Relaxed crystal structures

ZnAl2Se4 (I41/a), relaxed in r2SCAN:
{"group": "I4_1/a", "origin": 1, "cell": {"a": 5.935, "c": 22.724}, "sites": [["Zn", "4a", 0, 0, 0], ["Al", "8e", 0, 0, 0.1339], ["Se", "16f", 0.232, 0.2273, 0.0684]]}

ZnAl2Se4 (I4122), relaxed in r2SCAN:
{"group": "I4_122", "cell": {"a": 7.974, "c": 11.776}, "sites": [["Zn", "4a", 0, 0, 0], ["Al", "8d", 0.2661, 0.2661, 0], ["Se", "16g", 0.2681, 0.0127, 0.1106]]}

ZnAl2Se4 (P-42c), relaxed in r2SCAN:
{"group": "P-42c", "cell": {"a": 5.876, "c": 11.496}, "sites": [["Zn", "2e", 0, 0, 0], ["Al", "2a", 0, 0, 0.25], ["Al", "2b", 0.5, 0, 0.25], ["Se", "8n", 0.2475, 0.2287, 0.1328]]}

ZnAl2Se4 (P-42c), relaxed in r2SCAN:
{"group": "P-42c", "cell": {"a": 5.8, "c": 11.698}, "sites": [["Al", "2e", 0, 0, 0], ["Al", "2a", 0, 0, 0.25], ["Zn", "2b", 0.5, 0, 0.25], ["Se", "8n", 0.2343, 0.2309, 0.1265]]}

ZnAl2Se4 (Cm), relaxed in r2SCAN:
{"group": "Cm", "cell": {"a": 6.72, "b": 10.997, "c": 6.167, "beta": 117.3}, "sites": [["Zn", "2a", 0.2912, 0, 0.1941], ["Al", "4b", 0.8244, 0.1422, 0.9056], ["Se", "2a", 0.9325, 0, 0.2374], ["Se", "2a", 0.5745, 0, 0.611], ["Se", "4b", 0.1699, 0.1623, 0.8752]]}

ZnAl2Se4 (P-42c), relaxed in r2SCAN:
{"group": "P-42c", "cell": {"a": 5.75, "c": 11.227}, "sites": [["Al", "2e", 0, 0, 0], ["Zn", "2a", 0, 0, 0.25], ["Al", "2b", 0.5, 0, 0.25], ["Se", "8n", 0.2542, 0.2381, 0.123]]}
